Relaxed structures: P-31m Ta2N(0001) on P63/mmc Ru(0001)

1 cell of Ta2N(0001) on 4 of Ru(0001), with [2-1-10] along [11-20]; the film is strained by +2.3% and +2.3% in the plane and −2.4% along its normal. The learned potential PET-MAD placed the film on the substrate, for up to three pairs of terminations. DFT then relaxed up to 6 Å on each side of the interface, with the rest of the substrate held and the rest of the film rigid, and the same atoms of each slab alone.

The interface (9 N, 24 Ru and 18 Ta atoms), relaxed in r2SCAN+rVV10:
51
Lattice="5.3983 0 0 -2.6992 4.6751 0 0 0 40.32" pbc="T T F"
Ru 0.001 1.557 7.346
Ru 2.7 1.557 7.346
Ru -1.349 3.895 7.346
Ru 1.35 3.895 7.346
Ru 1.35 0.779 9.398
Ru 4.049 0.779 9.398
Ru 0 3.117 9.398
Ru 2.699 3.117 9.398
Ru -0.001 1.557 11.55
Ru 2.699 1.557 11.55
Ru -1.35 3.895 11.55
Ru 1.349 3.895 11.55
Ru 1.332 0.784 13.671
Ru 4.04 0.779 13.694
Ru -0.005 3.122 13.671
Ru 2.694 3.111 13.669
Ru 2.674 1.525 15.779
Ru -0.013 1.588 15.783
Ru -1.352 3.893 15.79
Ru 1.382 3.886 15.783
Ru 1.206 0.745 17.935
Ru 4.043 0.78 17.939
Ru 2.784 3.012 17.929
Ru 0.035 3.257 17.934
Ta 2.334 0.801 20.142
Ta -0.448 2.257 20.145
Ta 2.201 3.948 20.139
N 1.365 2.336 21.356
Ta 0.468 0.778 22.533
Ta 3.165 2.339 22.528
Ta 0.464 3.892 22.532
N 4.064 0.778 23.753
N -1.334 3.893 23.751
Ta 2.265 0.778 24.973
Ta -0.436 2.333 24.976
Ta 2.261 3.89 24.974
N 1.366 2.336 26.166
Ta 0.461 0.772 27.352
Ta 3.171 2.336 27.352
Ta 0.465 3.904 27.35
N 4.065 0.78 28.57
N -1.332 3.895 28.569
Ta 2.268 0.774 29.778
Ta -0.433 2.334 29.78
Ta 2.269 3.897 29.778
N 1.369 2.339 30.957
Ta 0.444 0.733 32.138
Ta 3.217 2.334 32.138
Ta 0.439 3.944 32.139
N 4.071 0.775 33.021
N -1.333 3.892 33.017

The strained slab of P-31m Ta2N(0001) alone (9 N and 18 Ta atoms), relaxed in r2SCAN+rVV10:
27
Lattice="5.3983 0 0 -2.6992 4.6751 0 0 0 25.92" pbc="T T F"
Ta 2.311 0.674 6.54
Ta -0.535 2.314 6.543
Ta 2.287 3.923 6.518
N 1.362 2.316 7.633
Ta 0.468 0.767 8.842
Ta 3.157 2.319 8.847
Ta 0.468 3.872 8.849
N 4.066 0.759 10.064
N -1.34 3.879 10.064
Ta 2.26 0.765 11.291
Ta -0.432 2.319 11.291
Ta 2.263 3.879 11.299
N 1.363 2.319 12.487
Ta 0.458 0.754 13.673
Ta 3.168 2.319 13.673
Ta 0.462 3.886 13.671
N 4.062 0.763 14.891
N -1.335 3.878 14.889
Ta 2.265 0.757 16.099
Ta -0.436 2.317 16.1
Ta 2.266 3.88 16.098
N 1.366 2.322 17.278
Ta 0.44 0.716 18.458
Ta 3.214 2.317 18.459
Ta 0.436 3.927 18.459
N 4.068 0.758 19.341
N -1.336 3.875 19.338

The interface (9 N, 24 Ru and 18 Ta atoms), relaxed in r2SCAN+rVV10:
51
Lattice="5.3983 0 0 -2.6992 4.6751 0 0 0 40.32" pbc="T T F"
Ru 0.001 1.557 7.269
Ru 2.7 1.557 7.269
Ru -1.349 3.895 7.269
Ru 1.35 3.895 7.269
Ru 1.35 0.779 9.321
Ru 4.049 0.779 9.321
Ru 0 3.117 9.321
Ru 2.699 3.117 9.321
Ru -0.001 1.557 11.473
Ru 2.699 1.557 11.473
Ru -1.35 3.895 11.473
Ru 1.349 3.895 11.473
Ru 1.349 0.772 13.601
Ru 4.023 0.782 13.602
Ru -0.001 3.135 13.6
Ru 2.688 3.123 13.575
Ru -0.004 1.56 15.679
Ru 2.664 1.559 15.732
Ru -1.331 3.863 15.735
Ru 1.365 3.931 15.733
Ru 1.336 0.694 17.832
Ru 3.965 0.838 17.84
Ru 0.075 3.159 17.836
Ru 2.691 3.119 17.885
N -0.003 1.56 19.126
Ta 1.836 1.59 20.219
Ta -0.957 3.126 20.217
Ta 1.813 4.618 20.217
N -0.002 4.67 21.416
Ta 0.896 0.004 22.599
Ta 3.602 1.548 22.601
Ta 0.892 3.108 22.598
N -0.002 1.555 23.822
N 2.698 3.114 23.821
Ta 1.795 1.562 25.046
Ta -0.903 3.111 25.046
Ta 1.803 4.671 25.046
N -0.001 4.672 26.234
Ta 0.89 0.001 27.418
Ta 3.601 1.561 27.42
Ta 0.901 3.107 27.42
N -0.004 1.557 28.636
N 2.698 3.116 28.633
Ta 1.795 1.569 29.855
Ta -0.906 3.106 29.857
Ta 1.81 4.671 29.858
N 2.696 0.002 31.014
Ta 3.594 1.621 32.163
Ta 0.951 3.084 32.165
Ta -1.863 4.642 32.16
N 2.697 3.115 33.104

The strained slab of P-31m Ta2N(0001) alone (9 N and 18 Ta atoms), relaxed in r2SCAN+rVV10:
27
Lattice="5.3983 0 0 -2.6992 4.6751 0 0 0 26.88" pbc="T T F"
N 0.005 1.566 6.523
Ta 4.537 0.057 7.471
Ta 1.74 1.573 7.467
Ta -0.873 3.064 7.464
N 2.7 0.007 8.667
Ta 0.894 0.012 9.787
Ta 3.605 1.564 9.792
Ta 0.895 3.116 9.789
N 0.001 1.564 11.018
N 2.7 3.124 11.031
Ta 4.504 0.003 12.254
Ta 1.798 1.57 12.254
Ta -0.901 3.119 12.254
N 2.7 0.005 13.441
Ta 0.892 0.009 14.625
Ta 3.603 1.568 14.628
Ta 0.904 3.114 14.627
N -0.001 1.564 15.844
N 2.7 3.124 15.841
Ta 4.511 0.004 17.066
Ta 1.797 1.577 17.062
Ta -0.903 3.114 17.065
N 2.698 0.009 18.222
Ta 3.596 1.629 19.371
Ta 0.953 3.092 19.373
Ta -1.86 4.65 19.367
N 2.7 3.123 20.312
